Relaxed structures from a DFT study of the reaction PH2C(CH3)3(g) → PHC(CH3)3* + H* (dissociative adsorption) at the two atoms of one dimer (bare Si and bare Si) on clean Si(001)-2×1

They can include metastable forms and reference structures, such as a clean host or a free molecule. Learned potentials proposed many of the starting structures, and made any amorphous part.

A slab (C4H43PSi112), relaxed in r2SCAN+rVV10 with the first 64 atoms held:
160
Lattice="15.3748 0 0 0 15.3748 0 0 0 27.5" pbc="T T F"
H 1.922 0.789 6
H 5.766 0.789 6
H 9.609 0.789 6
H 13.453 0.789 6
H 1.922 3.055 6
H 5.766 3.055 6
H 9.609 3.055 6
H 13.453 3.055 6
H 1.922 4.633 6
H 5.766 4.633 6
H 9.609 4.633 6
H 13.453 4.633 6
H 1.922 6.899 6
H 5.766 6.899 6
H 9.609 6.899 6
H 13.453 6.899 6
H 1.922 8.476 6
H 5.766 8.476 6
H 9.609 8.476 6
H 13.453 8.476 6
H 1.922 10.742 6
H 5.766 10.742 6
H 9.609 10.742 6
H 13.453 10.742 6
H 1.922 12.32 6
H 5.766 12.32 6
H 9.609 12.32 6
H 13.453 12.32 6
H 1.922 14.586 6
H 5.766 14.586 6
H 9.609 14.586 6
H 13.453 14.586 6
Si 1.922 1.922 6.968
Si 5.766 1.922 6.968
Si 9.609 1.922 6.968
Si 13.453 1.922 6.968
Si 1.922 5.766 6.968
Si 5.766 5.766 6.968
Si 9.609 5.766 6.968
Si 13.453 5.766 6.968
Si 1.922 9.609 6.968
Si 5.766 9.609 6.968
Si 9.609 9.609 6.968
Si 13.453 9.609 6.968
Si 1.922 13.453 6.968
Si 5.766 13.453 6.968
Si 9.609 13.453 6.968
Si 13.453 13.453 6.968
Si 0 1.922 8.327
Si 3.844 1.922 8.327
Si 7.687 1.922 8.327
Si 11.531 1.922 8.327
Si 0 5.766 8.327
Si 3.844 5.766 8.327
Si 7.687 5.766 8.327
Si 11.531 5.766 8.327
Si 0 9.609 8.327
Si 3.844 9.609 8.327
Si 7.687 9.609 8.327
Si 11.531 9.609 8.327
Si 0 13.453 8.327
Si 3.844 13.453 8.327
Si 7.687 13.453 8.327
Si 11.531 13.453 8.327
Si 3.863 0 9.69
Si 7.625 0 9.682
Si 11.546 0 9.682
Si 15.312 0 9.68
Si 3.906 3.842 9.681
Si 7.674 3.841 9.686
Si 11.585 3.844 9.689
Si 15.35 3.843 9.685
Si 3.862 7.687 9.686
Si 7.636 7.687 9.679
Si 11.558 7.687 9.679
Si 15.309 7.687 9.679
Si 3.906 11.533 9.681
Si 7.675 11.534 9.686
Si 11.585 11.531 9.688
Si 15.35 11.531 9.685
Si 1.89 0 10.942
Si 9.579 0.001 10.94
Si 1.948 3.841 10.933
Si 1.889 7.688 10.937
Si 9.592 7.687 10.934
Si 1.949 11.534 10.933
Si 9.632 3.845 10.961
Si 9.632 11.532 10.96
Si 5.743 0 11.149
Si 13.425 0 11.135
Si 5.796 3.835 11.138
Si 13.474 3.852 11.146
Si 5.748 7.687 11.133
Si 13.432 7.687 11.142
Si 5.795 11.54 11.137
Si 13.474 11.523 11.146
Si 1.922 1.924 12.267
Si 9.609 1.914 12.276
Si 1.915 5.762 12.259
Si 9.668 5.776 12.265
Si 1.915 9.613 12.259
Si 9.669 9.6 12.263
Si 1.922 13.451 12.267
Si 9.609 13.462 12.276
Si 13.454 1.922 12.54
Si 5.759 5.763 12.536
Si 5.758 9.613 12.534
Si 13.454 13.453 12.54
Si 5.776 1.921 12.564
Si 13.431 5.771 12.557
Si 13.432 9.605 12.558
Si 5.776 13.454 12.563
Si 7.811 9.596 13.749
Si 0.1 1.818 13.798
Si 7.806 1.799 13.826
Si 3.737 2.029 13.805
Si 11.436 2.018 13.801
Si 3.73 5.653 13.787
Si 7.81 5.78 13.755
Si 11.413 5.806 13.822
Si 0.096 5.873 13.792
Si 0.096 9.501 13.794
Si 11.413 9.569 13.821
Si 3.73 9.725 13.787
Si 3.738 13.35 13.804
Si 11.436 13.359 13.8
Si 0.101 13.556 13.798
Si 7.804 13.578 13.826
Si 2.84 0.002 14.534
Si 10.551 0.001 14.55
Si 0.98 3.848 14.533
Si 8.751 3.8 14.538
Si 2.852 7.689 14.513
Si 0.982 11.526 14.534
Si 8.749 11.576 14.534
Si 8.709 7.689 14.823
Si 10.959 3.886 15.179
Si 0.637 7.687 15.246
Si 11.06 7.688 15.237
Si 10.957 11.49 15.175
Si 0.616 -0.001 15.255
Si 8.327 0 15.296
Si 3.209 3.847 15.259
Si 3.212 11.532 15.26
H 5.634 6.441 16.003
H 5.65 9.001 15.998
P 8.069 7.704 17.019
C 5.635 6.463 17.095
C 5.651 8.981 17.091
H 4.593 6.451 17.426
H 4.609 9.006 17.422
H 6.135 9.892 17.45
H 6.108 5.546 17.456
C 6.325 7.719 17.63
H 8.679 6.613 17.67
H 8.693 8.795 17.655
C 6.343 7.722 19.16
H 5.313 7.728 19.524
H 6.835 6.835 19.562
H 6.843 8.608 19.556

A slab (C4H43PSi112), relaxed in r2SCAN+rVV10 with the first 64 atoms held:
160
Lattice="15.3748 0 0 0 15.3748 0 0 0 27.5" pbc="T T F"
H 1.922 0.789 6
H 5.766 0.789 6
H 9.609 0.789 6
H 13.453 0.789 6
H 1.922 3.055 6
H 5.766 3.055 6
H 9.609 3.055 6
H 13.453 3.055 6
H 1.922 4.633 6
H 5.766 4.633 6
H 9.609 4.633 6
H 13.453 4.633 6
H 1.922 6.899 6
H 5.766 6.899 6
H 9.609 6.899 6
H 13.453 6.899 6
H 1.922 8.476 6
H 5.766 8.476 6
H 9.609 8.476 6
H 13.453 8.476 6
H 1.922 10.742 6
H 5.766 10.742 6
H 9.609 10.742 6
H 13.453 10.742 6
H 1.922 12.32 6
H 5.766 12.32 6
H 9.609 12.32 6
H 13.453 12.32 6
H 1.922 14.586 6
H 5.766 14.586 6
H 9.609 14.586 6
H 13.453 14.586 6
Si 1.922 1.922 6.968
Si 5.766 1.922 6.968
Si 9.609 1.922 6.968
Si 13.453 1.922 6.968
Si 1.922 5.766 6.968
Si 5.766 5.766 6.968
Si 9.609 5.766 6.968
Si 13.453 5.766 6.968
Si 1.922 9.609 6.968
Si 5.766 9.609 6.968
Si 9.609 9.609 6.968
Si 13.453 9.609 6.968
Si 1.922 13.453 6.968
Si 5.766 13.453 6.968
Si 9.609 13.453 6.968
Si 13.453 13.453 6.968
Si 0 1.922 8.327
Si 3.844 1.922 8.327
Si 7.687 1.922 8.327
Si 11.531 1.922 8.327
Si 0 5.766 8.327
Si 3.844 5.766 8.327
Si 7.687 5.766 8.327
Si 11.531 5.766 8.327
Si 0 9.609 8.327
Si 3.844 9.609 8.327
Si 7.687 9.609 8.327
Si 11.531 9.609 8.327
Si 0 13.453 8.327
Si 3.844 13.453 8.327
Si 7.687 13.453 8.327
Si 11.531 13.453 8.327
Si 3.86 -0.001 9.684
Si 7.623 -0.001 9.679
Si 11.549 -0.001 9.682
Si 15.312 0 9.681
Si 3.911 3.845 9.685
Si 7.674 3.844 9.686
Si 11.589 3.845 9.687
Si 15.357 3.844 9.687
Si 3.863 7.687 9.686
Si 7.624 7.686 9.68
Si 11.545 7.687 9.685
Si 15.309 7.687 9.68
Si 3.911 11.53 9.683
Si 7.67 11.533 9.682
Si 11.589 11.531 9.685
Si 15.357 11.531 9.685
Si 1.891 0 10.94
Si 1.954 3.846 10.942
Si 1.89 7.686 10.936
Si 9.575 7.683 10.94
Si 1.954 11.531 10.939
Si 9.631 11.53 10.945
Si 9.58 15.372 10.932
Si 9.635 3.852 10.954
Si 5.737 -0.001 11.138
Si 13.427 -0.001 11.139
Si 5.8 3.85 11.145
Si 13.48 3.843 11.144
Si 5.74 7.688 11.142
Si 13.426 7.685 11.139
Si 5.798 11.527 11.143
Si 13.479 11.532 11.141
Si 1.924 1.923 12.268
Si 9.602 1.915 12.256
Si 1.925 5.769 12.27
Si 9.614 5.77 12.282
Si 1.924 9.607 12.264
Si 9.597 9.608 12.255
Si 1.925 13.453 12.268
Si 9.607 13.457 12.265
Si 5.77 1.921 12.543
Si 13.456 1.917 12.549
Si 13.444 9.607 12.544
Si 5.773 13.451 12.546
Si 13.455 13.455 12.55
Si 5.787 5.773 12.557
Si 13.449 5.766 12.553
Si 5.785 9.605 12.555
Si 11.39 9.683 13.746
Si 0.109 1.814 13.805
Si 7.794 1.809 13.795
Si 3.745 2.032 13.798
Si 11.42 2.007 13.785
Si 3.749 5.661 13.8
Si 11.413 5.684 13.787
Si 0.104 5.875 13.803
Si 7.809 5.905 13.83
Si 0.102 9.508 13.792
Si 7.81 9.477 13.82
Si 3.746 9.717 13.795
Si 3.746 13.343 13.8
Si 11.426 13.347 13.8
Si 0.108 13.565 13.805
Si 7.797 13.559 13.804
Si 2.87 0 14.535
Si 0.996 3.846 14.533
Si 8.661 3.853 14.506
Si 2.871 7.69 14.54
Si 0.996 11.534 14.527
Si 8.678 11.519 14.514
Si 10.522 15.365 14.537
Si 10.708 7.683 14.831
Si 10.877 3.833 15.193
Si 10.902 11.51 15.209
Si 0.647 0.001 15.262
Si 8.299 0 15.269
Si 3.221 3.847 15.259
Si 0.637 7.696 15.255
Si 8.324 7.694 15.35
Si 3.219 11.528 15.259
H 13.199 8.498 16.414
H 12.745 5.237 16.816
P 11.897 8.067 16.755
H 14.115 6.235 17.362
H 11.37 9.226 17.359
H 10.402 5.687 17.73
C 13.155 5.803 17.656
C 12.18 6.878 18.143
H 13.332 5.097 18.472
C 10.836 6.27 18.545
H 10.116 7.034 18.847
H 13.738 8.143 19.006
C 12.798 7.67 19.298
H 10.993 5.596 19.391
H 12.12 8.438 19.674
H 13.014 6.979 20.118

A slab (C4H43PSi112), relaxed in r2SCAN+rVV10 with the first 64 atoms held:
160
Lattice="15.3748 0 0 0 15.3748 0 0 0 27.5" pbc="T T F"
H 1.922 0.789 6
H 5.766 0.789 6
H 9.609 0.789 6
H 13.453 0.789 6
H 1.922 3.055 6
H 5.766 3.055 6
H 9.609 3.055 6
H 13.453 3.055 6
H 1.922 4.633 6
H 5.766 4.633 6
H 9.609 4.633 6
H 13.453 4.633 6
H 1.922 6.899 6
H 5.766 6.899 6
H 9.609 6.899 6
H 13.453 6.899 6
H 1.922 8.476 6
H 5.766 8.476 6
H 9.609 8.476 6
H 13.453 8.476 6
H 1.922 10.742 6
H 5.766 10.742 6
H 9.609 10.742 6
H 13.453 10.742 6
H 1.922 12.32 6
H 5.766 12.32 6
H 9.609 12.32 6
H 13.453 12.32 6
H 1.922 14.586 6
H 5.766 14.586 6
H 9.609 14.586 6
H 13.453 14.586 6
Si 1.922 1.922 6.968
Si 5.766 1.922 6.968
Si 9.609 1.922 6.968
Si 13.453 1.922 6.968
Si 1.922 5.766 6.968
Si 5.766 5.766 6.968
Si 9.609 5.766 6.968
Si 13.453 5.766 6.968
Si 1.922 9.609 6.968
Si 5.766 9.609 6.968
Si 9.609 9.609 6.968
Si 13.453 9.609 6.968
Si 1.922 13.453 6.968
Si 5.766 13.453 6.968
Si 9.609 13.453 6.968
Si 13.453 13.453 6.968
Si 0 1.922 8.327
Si 3.844 1.922 8.327
Si 7.687 1.922 8.327
Si 11.531 1.922 8.327
Si 0 5.766 8.327
Si 3.844 5.766 8.327
Si 7.687 5.766 8.327
Si 11.531 5.766 8.327
Si 0 9.609 8.327
Si 3.844 9.609 8.327
Si 7.687 9.609 8.327
Si 11.531 9.609 8.327
Si 0 13.453 8.327
Si 3.844 13.453 8.327
Si 7.687 13.453 8.327
Si 11.531 13.453 8.327
Si 3.869 -0.001 9.689
Si 7.63 -0.001 9.683
Si 11.552 0.003 9.679
Si 15.32 0.003 9.677
Si 3.9 3.841 9.675
Si 7.676 3.841 9.685
Si 11.591 3.842 9.686
Si 15.346 3.845 9.692
Si 3.866 7.689 9.687
Si 7.645 7.692 9.686
Si 11.568 7.687 9.675
Si 15.317 7.686 9.681
Si 3.901 11.532 9.68
Si 7.659 11.531 9.682
Si 11.57 11.528 9.693
Si 15.346 11.528 9.691
Si 1.896 0.001 10.941
Si 9.59 0.003 10.938
Si 1.949 3.844 10.936
Si 1.896 7.688 10.942
Si 9.613 7.697 10.933
Si 1.946 11.531 10.939
Si 9.64 3.841 10.952
Si 9.61 11.521 10.96
Si 13.433 0.012 11.127
Si 5.787 3.83 11.122
Si 5.751 7.697 11.137
Si 13.439 7.678 11.141
Si 5.781 11.537 11.139
Si 13.459 11.516 11.148
Si 13.468 3.856 11.162
Si 5.746 15.366 11.151
Si 9.688 5.776 12.239
Si 1.923 1.925 12.266
Si 9.608 1.917 12.282
Si 1.919 5.764 12.267
Si 1.917 9.61 12.27
Si 9.605 9.601 12.29
Si 1.924 13.453 12.267
Si 9.551 13.459 12.257
Si 5.767 1.922 12.549
Si 5.746 5.757 12.51
Si 13.473 13.462 12.519
Si 13.45 1.92 12.556
Si 13.42 5.777 12.582
Si 5.766 9.617 12.551
Si 13.432 9.591 12.56
Si 5.783 13.447 12.567
Si 7.81 5.778 13.675
Si 11.44 13.458 13.748
Si 0.108 1.816 13.803
Si 7.786 1.8 13.817
Si 3.739 2.032 13.803
Si 11.427 2.023 13.825
Si 3.74 5.653 13.798
Si 11.386 5.816 13.845
Si 0.098 5.872 13.801
Si 11.415 9.449 13.838
Si 0.096 9.495 13.803
Si 3.739 9.727 13.8
Si 7.8 9.68 13.791
Si 3.742 13.346 13.799
Si 7.813 13.463 13.824
Si 0.107 13.564 13.8
Si 2.851 0 14.529
Si 10.452 0.035 14.544
Si 0.989 3.848 14.539
Si 8.724 3.807 14.519
Si 2.862 7.691 14.523
Si 0.975 11.527 14.534
Si 10.488 11.473 14.506
Si 8.575 7.694 14.825
Si 10.927 3.893 15.188
Si 8.284 11.556 15.163
Si 8.245 15.336 15.248
Si 0.629 0.002 15.265
Si 3.22 3.845 15.268
Si 10.937 7.647 15.329
Si 0.645 7.683 15.256
Si 3.201 11.537 15.26
H 6.152 6.606 16.393
P 7.391 7.194 16.73
H 6.306 9.923 16.662
H 5.005 8.835 17.193
H 8.033 6.116 17.374
C 5.915 9.353 17.508
H 8.641 9.711 17.673
C 6.957 8.384 18.074
H 5.638 10.07 18.284
C 8.229 9.123 18.495
H 5.484 7.02 18.941
H 8.999 8.436 18.853
C 6.371 7.583 19.239
H 7.982 9.811 19.307
H 7.1 6.889 19.662
H 6.073 8.28 20.026
